Relaxed structures from a DFT study of interstitial Li at the extrinsic stacking fault on (111) in Ge (Fd-3m)

They can include metastable forms, forms that only their symmetry keeps from distorting, and reference structures, such as a clean host or a free molecule. Many lattices were held, and may come from another functional. Learned potentials proposed many of the starting structures, and made any amorphous part.

A periodic cell with the fault and a point defect at one site (168 Ge and 1 Li atoms, charge +1), relaxed in r2SCAN:
169
Lattice="12.0491 -6.9566 0 0 13.9131 0 0 0 22.9983" pbc="T T T"
Li 2.008 1.16 1.601
Ge 10.032 -3.473 2.432
Ge 8.047 0.004 2.433
Ge 12.037 0.01 2.434
Ge 6.034 3.484 2.433
Ge 10.038 3.463 2.433
Ge 4.028 6.966 2.433
Ge 8.018 6.961 2.433
Ge 2.008 10.425 2.432
Ge 6.028 10.419 2.434
Ge 4.083 -0.039 2.466
Ge 2.008 3.555 2.466
Ge 11.982 6.917 2.466
Ge 8.036 -4.641 3.267
Ge 12.033 -4.628 3.275
Ge 6.08 -1.191 3.285
Ge 10.045 -1.16 3.267
Ge 4.033 2.328 3.275
Ge 8.031 2.316 3.267
Ge 6.021 5.797 3.267
Ge 9.986 5.765 3.286
Ge 2.009 5.861 3.285
Ge -0.001 9.28 3.267
Ge 4.018 9.279 3.267
Ge 2.008 12.735 3.276
Ge 2.008 -1.159 5.734
Ge 6.026 -1.161 5.74
Ge 10.039 -1.159 5.724
Ge 0.001 2.318 5.734
Ge 4.015 2.318 5.734
Ge 8.035 2.318 5.724
Ge 2.008 5.799 5.74
Ge 6.025 5.799 5.724
Ge 10.038 5.795 5.74
Ge -0.001 9.274 5.724
Ge 4.016 9.273 5.724
Ge 8.031 9.275 5.724
Ge 10.038 -5.795 6.548
Ge 12.046 -2.317 6.548
Ge 6.028 1.162 6.548
Ge 10.042 1.159 6.547
Ge 4.02 4.64 6.548
Ge 6.025 8.116 6.547
Ge 0 11.591 6.548
Ge 4.017 11.59 6.548
Ge 8.037 -2.322 6.551
Ge 2.008 1.16 6.551
Ge 8.028 4.635 6.551
Ge 2.008 8.121 6.551
Ge 10.041 -5.797 9.028
Ge 4.016 -2.319 9.028
Ge 8.034 -2.32 9.029
Ge 2.008 1.16 9.031
Ge 6.025 1.159 9.028
Ge 10.041 1.159 9.026
Ge 0 4.638 9.028
Ge 4.017 4.638 9.028
Ge 8.032 4.637 9.029
Ge 2.008 8.118 9.029
Ge 6.025 8.116 9.026
Ge 0 11.594 9.028
Ge 12.048 -4.638 9.846
Ge 6.024 -1.16 9.845
Ge 10.041 -1.159 9.846
Ge 4.016 2.319 9.846
Ge 8.033 2.318 9.846
Ge 12.048 2.318 9.846
Ge 2.007 5.797 9.845
Ge 6.023 5.798 9.846
Ge 10.039 5.796 9.845
Ge 4.017 9.275 9.846
Ge 8.032 9.274 9.846
Ge 2.008 12.753 9.846
Ge 8.033 -4.638 12.299
Ge 2.009 -1.16 12.299
Ge 6.026 -1.159 12.299
Ge 10.042 -1.159 12.299
Ge 0.001 2.319 12.299
Ge 4.018 2.319 12.299
Ge 8.034 2.318 12.299
Ge 2.009 5.798 12.299
Ge 6.025 5.798 12.299
Ge 10.041 5.797 12.299
Ge 0 9.276 12.299
Ge 4.018 9.275 12.299
Ge 6.025 -3.478 13.117
Ge 10.04 -3.478 13.116
Ge 0 -0.001 13.116
Ge 4.017 0 13.116
Ge 8.033 0 13.118
Ge 2.008 3.478 13.116
Ge 6.025 3.479 13.115
Ge 10.041 3.478 13.118
Ge 0 6.956 13.117
Ge 4.016 6.956 13.118
Ge 8.033 6.956 13.118
Ge 2.008 10.433 13.116
Ge 6.025 -3.479 15.597
Ge 10.038 -3.477 15.594
Ge 4.018 -0.001 15.596
Ge 8.033 0 15.597
Ge 2.009 3.48 15.596
Ge 6.028 3.48 15.594
Ge 10.041 3.478 15.597
Ge 0 6.957 15.597
Ge 4.017 6.957 15.597
Ge 8.033 6.957 15.597
Ge 12.048 6.956 15.595
Ge 2.008 10.432 15.594
Ge 8.034 -4.638 16.416
Ge 12.048 -4.636 16.408
Ge 6.026 -1.16 16.416
Ge 10.042 -1.159 16.416
Ge 4.02 2.321 16.408
Ge 8.034 2.319 16.416
Ge 2.009 5.798 16.416
Ge 6.025 5.798 16.416
Ge 10.041 5.797 16.416
Ge 0.001 9.276 16.416
Ge 4.018 9.276 16.416
Ge 2.009 12.751 16.408
Ge 8.031 -4.637 18.874
Ge 12.034 -4.629 18.865
Ge 6.027 -1.16 18.873
Ge 10.039 -1.158 18.874
Ge 4.032 2.328 18.865
Ge 8.035 2.319 18.874
Ge 2.009 5.799 18.873
Ge 6.026 5.799 18.874
Ge 10.038 5.796 18.873
Ge 0 9.274 18.874
Ge 4.017 9.273 18.874
Ge 2.008 12.735 18.865
Ge 2.009 1.16 19.62
Ge 4.021 -2.321 19.69
Ge 8.034 -2.319 19.692
Ge 6.029 1.157 19.69
Ge 10.042 1.159 19.692
Ge 0.001 4.643 19.69
Ge 4.017 4.643 19.691
Ge 8.032 4.637 19.691
Ge 12.045 4.636 19.69
Ge 2.009 8.117 19.692
Ge 6.025 8.116 19.692
Ge 10.038 8.113 19.69
Ge 10.03 -5.789 22.149
Ge 8.031 -2.318 22.15
Ge 12.038 -2.313 22.149
Ge 2.008 1.159 22.066
Ge 6.035 1.167 22.149
Ge 4.028 4.643 22.15
Ge 8.035 4.639 22.149
Ge 2.008 8.114 22.15
Ge 0.001 11.581 22.149
Ge 4.015 11.581 22.149
Ge 10.041 1.159 22.15
Ge 6.025 8.116 22.15
Ge 6.028 -3.48 22.974
Ge 10.037 -3.475 22.974
Ge 4.034 -0.01 22.961
Ge 8.036 -0.001 22.973
Ge 2.009 3.499 22.961
Ge 6.03 3.481 22.975
Ge 10.038 3.477 22.973
Ge 12.031 6.946 22.961
Ge 0.001 6.96 22.974
Ge 4.017 6.96 22.973
Ge 8.031 6.955 22.973
Ge 2.009 10.43 22.974

A periodic cell with the fault and a point defect at one site (168 Ge and 1 Li atoms, charge +1), relaxed in r2SCAN:
169
Lattice="12.0491 -6.9566 0 0 13.9131 0 0 0 22.9983" pbc="T T T"
Li 0.003 2.309 0.805
Ge 6.027 -3.481 2.444
Ge 4.027 -0.006 2.442
Ge 8.035 -0.003 2.443
Ge 6.034 3.476 2.444
Ge 10.047 3.471 2.443
Ge 8.034 6.95 2.442
Ge 0.006 6.958 2.443
Ge 4.026 6.953 2.443
Ge 2.014 10.427 2.443
Ge 10.028 -3.471 2.456
Ge 2.031 3.485 2.457
Ge 0.005 13.888 2.456
Ge 2.026 -1.169 3.266
Ge 6.032 -1.165 3.266
Ge 10.048 -1.15 3.267
Ge 0.005 2.316 3.347
Ge 4.033 2.308 3.266
Ge 8.039 2.315 3.265
Ge 2.013 5.807 3.267
Ge 6.029 5.792 3.266
Ge 10.035 5.788 3.267
Ge 0.007 9.274 3.267
Ge 4.022 9.271 3.265
Ge 8.028 9.264 3.266
Ge 8.034 -4.64 5.724
Ge 6.029 -1.163 5.723
Ge 10.041 -1.162 5.725
Ge 4.025 2.317 5.724
Ge 8.038 2.314 5.722
Ge 2.018 5.795 5.725
Ge 6.031 5.794 5.723
Ge 10.046 5.788 5.725
Ge 0.005 9.27 5.724
Ge 4.021 9.271 5.722
Ge 2.013 12.745 5.724
Ge 0.005 2.314 5.791
Ge 4.024 -2.324 6.545
Ge 8.036 -2.322 6.546
Ge 6.032 1.155 6.545
Ge 10.046 1.157 6.545
Ge 4.024 4.635 6.546
Ge 8.037 4.632 6.545
Ge 2.014 8.114 6.545
Ge 6.029 8.112 6.545
Ge 0.006 11.588 6.546
Ge 2.029 1.147 6.553
Ge 0.006 4.651 6.553
Ge 10.032 8.103 6.554
Ge 4.023 -2.323 9.024
Ge 8.039 -2.323 9.025
Ge 2.017 1.154 9.032
Ge 6.031 1.155 9.024
Ge 10.046 1.156 9.025
Ge 0.006 4.637 9.032
Ge 4.022 4.634 9.025
Ge 8.038 4.634 9.025
Ge 2.014 8.113 9.025
Ge 6.03 8.112 9.024
Ge 10.045 8.11 9.033
Ge 0.006 11.59 9.025
Ge 6.03 -1.164 9.843
Ge 10.044 -1.162 9.845
Ge 0.006 2.314 9.844
Ge 4.024 2.315 9.845
Ge 8.038 2.315 9.843
Ge 2.015 5.794 9.845
Ge 6.03 5.793 9.843
Ge 10.046 5.79 9.845
Ge 0.005 9.271 9.844
Ge 4.021 9.271 9.843
Ge 8.036 9.272 9.845
Ge 2.014 12.747 9.845
Ge 8.04 -4.64 12.298
Ge 2.016 -1.163 12.298
Ge 6.033 -1.162 12.297
Ge 10.048 -1.162 12.298
Ge 0.008 2.316 12.298
Ge 4.025 2.316 12.298
Ge 8.041 2.316 12.297
Ge 2.017 5.795 12.298
Ge 6.032 5.794 12.297
Ge 10.048 5.793 12.298
Ge 0.008 9.273 12.297
Ge 4.024 9.272 12.297
Ge 6.031 -3.482 13.115
Ge 10.048 -3.482 13.115
Ge 0.007 -0.004 13.115
Ge 4.024 -0.004 13.114
Ge 8.04 -0.003 13.116
Ge 2.016 3.475 13.115
Ge 6.032 3.475 13.116
Ge 10.048 3.474 13.116
Ge 0.007 6.953 13.114
Ge 4.024 6.953 13.116
Ge 8.04 6.953 13.114
Ge 2.016 10.431 13.116
Ge 6.03 -3.481 15.595
Ge 10.046 -3.481 15.594
Ge 0.006 -0.004 15.594
Ge 4.022 -0.003 15.593
Ge 8.039 -0.002 15.595
Ge 2.015 3.476 15.594
Ge 6.032 3.475 15.595
Ge 10.047 3.475 15.595
Ge 0.006 6.953 15.593
Ge 4.023 6.954 15.595
Ge 8.039 6.954 15.593
Ge 2.015 10.432 15.596
Ge 8.039 -4.641 16.413
Ge 2.016 -1.161 16.413
Ge 6.03 -1.162 16.411
Ge 10.048 -1.162 16.413
Ge 0.007 2.316 16.41
Ge 4.023 2.316 16.413
Ge 8.04 2.316 16.415
Ge 2.015 5.795 16.413
Ge 6.032 5.795 16.412
Ge 10.048 5.795 16.413
Ge 0.007 9.271 16.412
Ge 4.023 9.273 16.415
Ge 2.017 -1.165 18.871
Ge 6.025 -1.16 18.868
Ge 10.046 -1.16 18.871
Ge 0.006 2.316 18.867
Ge 4.025 2.313 18.871
Ge 8.039 2.315 18.872
Ge 2.014 5.797 18.87
Ge 6.035 5.796 18.868
Ge 10.043 5.792 18.87
Ge 0.006 9.267 18.868
Ge 4.022 9.272 18.872
Ge 8.035 9.27 18.87
Ge 10.048 -5.799 19.68
Ge 4.023 -2.324 19.691
Ge 8.036 -2.321 19.674
Ge 2.013 1.157 19.682
Ge 6.033 1.156 19.691
Ge 10.046 1.157 19.691
Ge 0.006 4.634 19.681
Ge 4.025 4.636 19.674
Ge 8.038 4.633 19.691
Ge 2.015 8.114 19.691
Ge 6.029 8.113 19.691
Ge 0.006 11.588 19.674
Ge 7.983 -2.291 22.13
Ge 2.029 1.146 22.142
Ge 6.027 1.158 22.149
Ge 10.044 1.151 22.149
Ge 8.042 4.633 22.149
Ge 0.005 4.653 22.141
Ge 4.076 4.665 22.13
Ge 2.015 8.108 22.149
Ge 6.032 8.115 22.149
Ge 10.029 8.103 22.139
Ge 0.005 11.525 22.13
Ge 4.018 11.591 22.149
Ge 9.979 -3.443 22.951
Ge 4.031 -0.009 22.984
Ge 8.035 0.011 22.983
Ge 2.081 3.514 22.953
Ge 6.045 3.47 22.984
Ge 10.036 3.464 22.984
Ge 8.03 6.947 22.984
Ge 0.006 6.964 22.985
Ge 4.025 6.967 22.983
Ge 2.025 10.421 22.984
Ge 6.016 10.426 22.984
Ge 0.005 13.83 22.951

A periodic cell with the fault and a point defect at one site (168 Ge and 1 Li atoms, charge +1), relaxed in r2SCAN:
169
Lattice="12.0491 -6.9566 0 0 13.9131 0 0 0 22.9983" pbc="T T T"
Ge 6.022 -3.477 2.43
Ge 10.041 -3.479 2.433
Ge -0.001 0 2.437
Ge 4.015 -0.001 2.433
Ge 8.032 0 2.427
Ge 2.006 3.478 2.433
Ge 6.026 3.479 2.43
Ge 10.04 3.479 2.433
Ge -0.001 6.954 2.43
Ge 4.015 6.956 2.427
Ge 8.033 6.956 2.433
Ge 2.007 10.436 2.433
Ge 8.031 -4.637 3.242
Ge 6.026 -1.158 3.244
Ge 10.039 -1.159 3.244
Ge 4.018 2.32 3.242
Ge 8.033 2.317 3.244
Ge 2.01 5.798 3.244
Ge 6.023 5.798 3.244
Ge 0 9.274 3.242
Ge 4.016 9.274 3.244
Ge 2.007 -1.159 3.254
Ge 0 2.318 3.254
Ge 10.041 5.798 3.254
Ge 8.023 -4.633 5.699
Ge 2.009 -1.161 5.716
Ge 6.028 -1.157 5.701
Ge 10.035 -1.158 5.701
Ge -0.001 2.32 5.716
Ge 4.024 2.324 5.699
Ge 8.032 2.313 5.701
Ge 2.012 5.799 5.701
Ge 6.019 5.8 5.701
Ge 10.038 5.796 5.716
Ge -0.001 9.265 5.699
Ge 4.015 9.27 5.701
Ge 10.029 -5.79 6.526
Ge 4.024 -2.323 6.512
Ge 8.032 -2.318 6.528
Ge 2.019 1.166 6.526
Ge 6.025 1.16 6.528
Ge 10.04 1.159 6.528
Ge 0 4.647 6.512
Ge 4.016 4.639 6.528
Ge 8.025 4.633 6.512
Ge 2.008 8.115 6.528
Ge 6.023 8.116 6.528
Ge 0 11.581 6.526
Ge 9.951 -5.744 9.015
Ge 4.073 -2.352 8.985
Ge 8.032 -2.305 9.007
Ge 2.097 1.212 9.015
Ge 6.036 1.153 9.008
Ge 10.03 1.153 9.007
Ge 7.976 4.606 8.986
Ge 0 4.704 8.985
Ge 4.016 4.651 9.008
Ge 2.019 8.11 9.007
Ge 6.013 8.11 9.007
Ge 0 11.491 9.015
Li 0 0.001 9.388
Ge 7.972 -4.603 9.873
Ge 12.048 -4.534 9.85
Ge 2.097 -1.211 9.85
Ge 6.034 -1.154 9.85
Ge 10.029 -1.153 9.85
Ge 8.032 2.307 9.85
Ge 4.075 2.353 9.873
Ge 9.951 5.746 9.85
Ge 2.018 5.803 9.85
Ge 6.013 5.803 9.85
Ge -0.001 9.207 9.873
Ge 4.015 9.263 9.85
Ge 8.027 -4.634 12.321
Ge 2.021 -1.166 12.308
Ge 6.028 -1.16 12.303
Ge 10.04 -1.156 12.303
Ge 0 2.334 12.308
Ge 4.022 2.322 12.321
Ge 8.031 2.317 12.303
Ge 2.009 5.801 12.303
Ge 6.022 5.797 12.303
Ge 10.029 5.79 12.308
Ge 0 9.27 12.321
Ge 4.019 9.274 12.303
Ge 6.018 -3.475 13.133
Ge 10.036 -3.472 13.129
Ge -0.001 0 13.105
Ge 4.023 0 13.129
Ge 8.032 0 13.127
Ge 2.012 3.485 13.129
Ge 6.029 3.481 13.132
Ge 10.037 3.471 13.129
Ge -0.001 6.95 13.132
Ge 4.016 6.957 13.127
Ge 8.024 6.957 13.129
Ge 2.011 10.428 13.129
Ge 6.021 -3.477 15.61
Ge 10.039 -3.478 15.608
Ge -0.001 0 15.593
Ge 4.017 0 15.608
Ge 8.032 0 15.606
Ge 2.008 3.479 15.608
Ge 6.026 3.479 15.61
Ge 10.04 3.476 15.608
Ge -0.001 6.953 15.61
Ge 4.015 6.956 15.606
Ge 8.03 6.957 15.608
Ge 2.008 10.433 15.608
Ge 8.031 -4.637 16.426
Ge 2.007 -1.159 16.42
Ge 6.025 -1.158 16.428
Ge 10.04 -1.159 16.428
Ge 0 2.318 16.42
Ge 4.017 2.32 16.426
Ge 8.033 2.318 16.428
Ge 2.009 5.798 16.428
Ge 6.023 5.798 16.428
Ge 10.041 5.798 16.42
Ge 0 9.274 16.426
Ge 4.016 9.274 16.428
Ge 12.048 -4.64 18.879
Ge 6.023 -1.16 18.885
Ge 10.039 -1.16 18.885
Ge 4.014 2.318 18.883
Ge 8.032 2.318 18.885
Ge 12.048 2.318 18.883
Ge 2.007 5.796 18.885
Ge 6.023 5.797 18.885
Ge 10.041 5.797 18.879
Ge 4.014 9.274 18.885
Ge 8.031 9.274 18.883
Ge 2.005 12.754 18.879
Ge 10.04 -5.798 19.697
Ge 4.014 -2.319 19.695
Ge 8.032 -2.32 19.699
Ge 2.007 1.159 19.697
Ge 6.023 1.159 19.699
Ge 10.041 1.159 19.699
Ge -0.001 4.636 19.695
Ge 4.015 4.637 19.699
Ge 8.033 4.638 19.695
Ge 2.006 8.116 19.699
Ge 6.024 8.116 19.699
Ge -0.001 11.595 19.697
Ge 8.031 -2.32 22.157
Ge 12.048 -2.321 22.154
Ge 2.006 1.158 22.156
Ge 6.022 1.159 22.157
Ge 10.04 1.16 22.157
Ge 4.014 4.636 22.157
Ge 8.032 4.638 22.154
Ge 12.048 4.638 22.156
Ge 2.006 8.116 22.157
Ge 6.024 8.115 22.157
Ge 10.04 8.115 22.156
Ge 4.013 11.594 22.154
Ge 6.022 -3.478 22.971
Ge 10.041 -3.479 22.973
Ge -0.001 0 22.976
Ge 4.014 -0.001 22.972
Ge 8.032 0 22.969
Ge 2.006 3.477 22.973
Ge 6.025 3.479 22.971
Ge 10.04 3.479 22.973
Ge -0.001 6.955 22.971
Ge 4.015 6.956 22.969
Ge 8.033 6.956 22.973
Ge 2.007 10.436 22.973

A periodic cell with the fault and a point defect at one site (168 Ge and 1 Li atoms, charge +1), relaxed in r2SCAN:
169
Lattice="12.0491 -6.9566 0 0 13.9131 0 0 0 22.9983" pbc="T T T"
Li 4.016 2.321 0.812
Ge 10.038 -3.476 2.441
Ge 8.038 -0.002 2.44
Ge 12.046 0.002 2.443
Ge 10.044 3.481 2.44
Ge 4.017 6.963 2.44
Ge 8.036 6.958 2.44
Ge 12.044 6.954 2.441
Ge 2.008 10.432 2.441
Ge 6.024 10.432 2.442
Ge 4.017 -0.02 2.455
Ge 1.99 3.489 2.455
Ge 6.043 3.49 2.454
Ge 8.033 -4.637 3.263
Ge 12.039 -4.645 3.264
Ge 6.038 -1.163 3.265
Ge 10.044 -1.161 3.265
Ge 4.018 2.32 3.347
Ge 8.045 2.311 3.264
Ge 2.011 5.811 3.265
Ge 6.024 5.811 3.264
Ge 10.039 5.797 3.264
Ge 0.001 9.276 3.263
Ge 4.016 9.279 3.264
Ge 1.997 12.749 3.264
Ge 8.032 -4.638 5.72
Ge 12.045 -4.635 5.722
Ge 6.023 -1.164 5.723
Ge 10.039 -1.16 5.722
Ge 8.037 2.322 5.723
Ge 2.004 5.798 5.723
Ge 6.028 5.799 5.722
Ge 10.041 5.798 5.721
Ge -0.001 9.276 5.721
Ge 4.015 9.274 5.721
Ge 2.008 12.749 5.722
Ge 4.016 2.319 5.791
Ge 10.04 -5.797 6.543
Ge 8.034 -2.32 6.543
Ge 12.047 -2.317 6.544
Ge 10.044 1.159 6.543
Ge 8.035 4.639 6.544
Ge 2.007 8.118 6.543
Ge 6.025 8.119 6.543
Ge -0.001 11.594 6.543
Ge 4.017 11.592 6.544
Ge 1.994 1.151 6.552
Ge 6.041 1.151 6.552
Ge 4.017 4.656 6.553
Ge 10.04 -5.797 9.023
Ge 4.016 -2.319 9.023
Ge 8.032 -2.32 9.023
Ge 2.005 1.158 9.031
Ge 6.026 1.158 9.031
Ge 10.04 1.159 9.023
Ge -0.001 4.638 9.024
Ge 4.016 4.64 9.031
Ge 8.032 4.638 9.024
Ge 2.007 8.116 9.023
Ge 6.024 8.116 9.022
Ge -0.001 11.594 9.022
Ge 12.045 -4.637 9.843
Ge 6.023 -1.163 9.843
Ge 10.039 -1.16 9.841
Ge 4.015 2.318 9.843
Ge 8.034 2.319 9.844
Ge 12.048 2.319 9.841
Ge 2.005 5.798 9.844
Ge 6.025 5.798 9.844
Ge 10.04 5.797 9.841
Ge 4.015 9.274 9.841
Ge 8.031 9.274 9.841
Ge 2.006 12.751 9.843
Ge 8.032 -4.637 12.295
Ge 2.008 -1.16 12.296
Ge 6.024 -1.159 12.296
Ge 10.04 -1.159 12.295
Ge -0.001 2.32 12.296
Ge 4.016 2.32 12.297
Ge 8.033 2.32 12.297
Ge 2.007 5.799 12.296
Ge 6.025 5.799 12.297
Ge 10.041 5.798 12.295
Ge 0 9.276 12.295
Ge 4.016 9.276 12.295
Ge 6.023 -3.478 13.114
Ge 10.039 -3.478 13.114
Ge -0.001 0.001 13.112
Ge 4.015 0 13.114
Ge 8.031 0 13.113
Ge 12.047 0.001 13.114
Ge 2.006 3.479 13.114
Ge 6.024 3.479 13.113
Ge 10.041 3.479 13.114
Ge 4.015 6.957 13.113
Ge 8.032 6.957 13.114
Ge 2.007 10.435 13.114
Ge 6.023 -3.478 15.593
Ge 10.039 -3.478 15.594
Ge 0 0.001 15.591
Ge 4.015 0 15.593
Ge 8.031 0.001 15.592
Ge 12.047 0.001 15.593
Ge 2.006 3.479 15.593
Ge 6.024 3.479 15.593
Ge 10.04 3.479 15.594
Ge 4.015 6.956 15.592
Ge 8.032 6.957 15.594
Ge 2.006 10.435 15.593
Ge 8.032 -4.637 16.413
Ge 2.007 -1.159 16.412
Ge 6.024 -1.158 16.412
Ge 10.039 -1.158 16.41
Ge -0.001 2.32 16.412
Ge 4.016 2.32 16.409
Ge 8.032 2.32 16.411
Ge 2.007 5.798 16.412
Ge 6.023 5.798 16.412
Ge 10.042 5.799 16.41
Ge -0.001 9.276 16.413
Ge 4.015 9.275 16.41
Ge 8.032 -4.637 18.87
Ge 12.046 -4.639 18.87
Ge 6.027 -1.161 18.87
Ge 10.036 -1.157 18.867
Ge 4.016 2.319 18.866
Ge 8.036 2.317 18.869
Ge 2.008 5.801 18.87
Ge 6.024 5.801 18.869
Ge 10.045 5.8 18.866
Ge 0 9.276 18.87
Ge 4.015 9.27 18.866
Ge 2.005 12.752 18.87
Ge 10.039 -5.796 19.689
Ge 8.033 -2.32 19.689
Ge 12.046 -2.317 19.673
Ge 2.01 1.161 19.68
Ge 6.024 1.161 19.68
Ge 10.043 1.16 19.689
Ge 4.017 4.636 19.68
Ge 8.035 4.64 19.672
Ge 2.007 8.118 19.689
Ge 6.025 8.119 19.689
Ge -0.001 11.594 19.689
Ge 4.017 11.592 19.673
Ge 10.044 -5.793 22.147
Ge 8.028 -2.318 22.147
Ge 11.995 -2.286 22.129
Ge 1.992 1.151 22.14
Ge 6.041 1.15 22.14
Ge 10.039 1.163 22.147
Ge 4.017 4.658 22.139
Ge 8.088 4.67 22.128
Ge 2.007 8.113 22.147
Ge 6.026 8.113 22.146
Ge 4.017 11.532 22.129
Ge 0.004 11.596 22.147
Ge 4.017 -0.076 22.95
Ge 1.942 3.519 22.95
Ge 6.093 3.518 22.949
Ge 10.027 -3.481 22.982
Ge 8.043 -0.004 22.982
Ge 12.047 0.016 22.983
Ge 10.056 3.474 22.981
Ge 4.017 6.968 22.982
Ge 8.036 6.972 22.981
Ge 12.041 6.952 22.983
Ge 1.997 10.426 22.981
Ge 6.036 10.426 22.983

A periodic cell with the fault and a point defect at one site (168 Ge and 1 Li atoms, charge +1), relaxed in r2SCAN:
169
Lattice="12.0491 -6.9566 0 0 13.9131 0 0 0 22.9983" pbc="T T T"
Ge 4.016 -0.019 0.003
Ge 8.088 -0.032 0.013
Ge 1.992 3.488 0.003
Ge 6.041 3.488 0.003
Ge 11.993 6.925 0.013
Ge 4.016 7.022 0.013
Ge 6.025 -3.48 2.451
Ge 10.039 -3.478 2.451
Ge 4.016 0.002 2.462
Ge 8.035 -0.002 2.469
Ge 2.009 3.477 2.462
Ge 6.023 3.478 2.463
Ge 10.042 3.478 2.451
Ge -0.001 6.958 2.451
Ge 4.016 6.96 2.469
Ge 8.033 6.958 2.451
Ge 12.046 6.955 2.469
Ge 2.007 10.433 2.451
Ge 8.033 -4.637 3.27
Ge 12.046 -4.635 3.272
Ge 6.025 -1.163 3.272
Ge 10.046 -1.162 3.274
Ge 4.016 2.319 3.276
Ge 8.037 2.321 3.272
Ge 2.005 5.799 3.271
Ge 6.028 5.8 3.272
Ge 10.036 5.794 3.274
Ge 0 9.276 3.27
Ge 4.017 9.282 3.274
Ge 2.008 12.75 3.272
Ge 8.032 -4.638 5.727
Ge 2.008 -1.16 5.73
Ge 6.024 -1.16 5.729
Ge 10.041 -1.16 5.731
Ge -0.001 2.319 5.73
Ge 4.015 2.319 5.733
Ge 8.032 2.319 5.73
Ge 2.007 5.797 5.729
Ge 6.024 5.797 5.73
Ge 10.039 5.796 5.731
Ge -0.001 9.275 5.727
Ge 4.016 9.277 5.731
Ge 10.04 -5.797 6.548
Ge 8.033 -2.319 6.547
Ge 2.007 1.159 6.549
Ge 6.025 1.159 6.549
Ge 10.042 1.16 6.548
Ge 0 4.638 6.55
Ge 4.016 4.639 6.548
Ge 8.032 4.638 6.55
Ge 2.008 8.117 6.547
Ge 6.025 8.117 6.547
Ge 0 11.594 6.548
Ge 4.016 -2.318 6.55
Ge 10.041 -5.797 9.027
Ge 4.017 -2.318 9.029
Ge 8.033 -2.319 9.026
Ge 2.008 1.16 9.028
Ge 6.026 1.16 9.028
Ge 10.042 1.16 9.027
Ge 0 4.638 9.029
Ge 4.017 4.639 9.028
Ge 8.033 4.638 9.029
Ge 2.008 8.117 9.027
Ge 6.025 8.117 9.027
Ge 0 11.594 9.027
Ge 8.032 -4.638 9.846
Ge 12.048 -4.638 9.845
Ge 2.007 -1.16 9.845
Ge 6.025 -1.16 9.845
Ge 10.04 -1.16 9.846
Ge 4.016 2.319 9.845
Ge 8.033 2.319 9.845
Ge 2.007 5.798 9.845
Ge 6.024 5.798 9.845
Ge 10.041 5.797 9.846
Ge 0 9.275 9.846
Ge 4.016 9.275 9.846
Ge 8.033 -4.637 12.299
Ge 12.047 -4.638 12.298
Ge 2.007 -1.16 12.298
Ge 6.027 -1.16 12.297
Ge 10.041 -1.159 12.299
Ge 4.017 2.32 12.299
Ge 8.036 2.319 12.298
Ge 2.008 5.8 12.298
Ge 6.026 5.801 12.298
Ge 10.042 5.798 12.299
Ge 0.001 9.276 12.299
Ge 4.017 9.276 12.299
Ge 6.024 -3.478 13.117
Ge 10.04 -3.478 13.118
Ge 0 0 13.117
Ge 4.017 -0.002 13.111
Ge 8.033 0 13.118
Ge 2.006 3.48 13.111
Ge 6.027 3.48 13.11
Ge 10.042 3.479 13.118
Ge -0.001 6.957 13.117
Ge 4.016 6.957 13.117
Ge 8.033 6.957 13.118
Ge 2.008 10.435 13.119
Ge 10.039 -3.478 15.598
Ge 4.016 -0.017 15.59
Ge 8.034 -0.001 15.597
Ge 12.048 0.002 15.597
Ge 1.993 3.487 15.59
Ge 6.039 3.487 15.589
Ge 10.042 3.479 15.598
Ge 4.016 6.959 15.597
Ge 8.034 6.958 15.598
Ge 12.046 6.955 15.596
Ge 2.007 10.434 15.598
Ge 6.025 10.433 15.597
Ge 8.033 -4.637 16.42
Ge 12.046 -4.64 16.418
Ge 6.029 -1.161 16.419
Ge 10.043 -1.159 16.419
Ge 4.017 2.32 16.352
Ge 8.037 2.317 16.418
Ge 2.009 5.803 16.419
Ge 6.024 5.802 16.419
Ge 10.04 5.797 16.419
Ge 0 9.276 16.42
Ge 4.017 9.277 16.419
Ge 2.004 12.753 16.419
Ge 4.017 2.319 18.797
Ge 8.033 -4.638 18.877
Ge 12.039 -4.63 18.876
Ge 6.023 -1.172 18.877
Ge 10.039 -1.158 18.876
Ge 8.043 2.326 18.876
Ge 1.996 5.803 18.876
Ge 6.036 5.802 18.876
Ge 10.042 5.798 18.876
Ge -0.001 9.276 18.877
Ge 4.016 9.273 18.876
Ge 2.009 12.741 18.876
Ge 8.036 -2.32 19.699
Ge 12.045 -2.316 19.7
Ge 1.991 1.15 19.688
Ge 6.043 1.149 19.688
Ge 10.044 1.158 19.699
Ge 8.037 4.64 19.7
Ge 12.046 4.637 19.699
Ge 4.016 4.659 19.688
Ge 2.008 8.12 19.699
Ge 6.024 8.12 19.699
Ge 10.039 8.114 19.699
Ge 4.017 11.589 19.7
Li 4.016 2.319 21.339
Ge 8.035 -2.334 22.156
Ge 12.04 -2.314 22.156
Ge 1.939 1.12 22.191
Ge 6.092 1.12 22.191
Ge 10.054 1.164 22.157
Ge 8.041 4.643 22.157
Ge 12.045 4.623 22.157
Ge 4.016 4.717 22.191
Ge 1.996 8.126 22.156
Ge 6.035 8.126 22.157
Ge 10.025 8.121 22.157
Ge 4.016 11.584 22.156
Ge 6.026 -3.474 22.991
Ge 10.043 -3.481 22.991
Ge 10.038 3.475 22.992
Ge 0.004 6.956 22.991
Ge 8.029 6.956 22.992
Ge 2.007 10.439 22.992
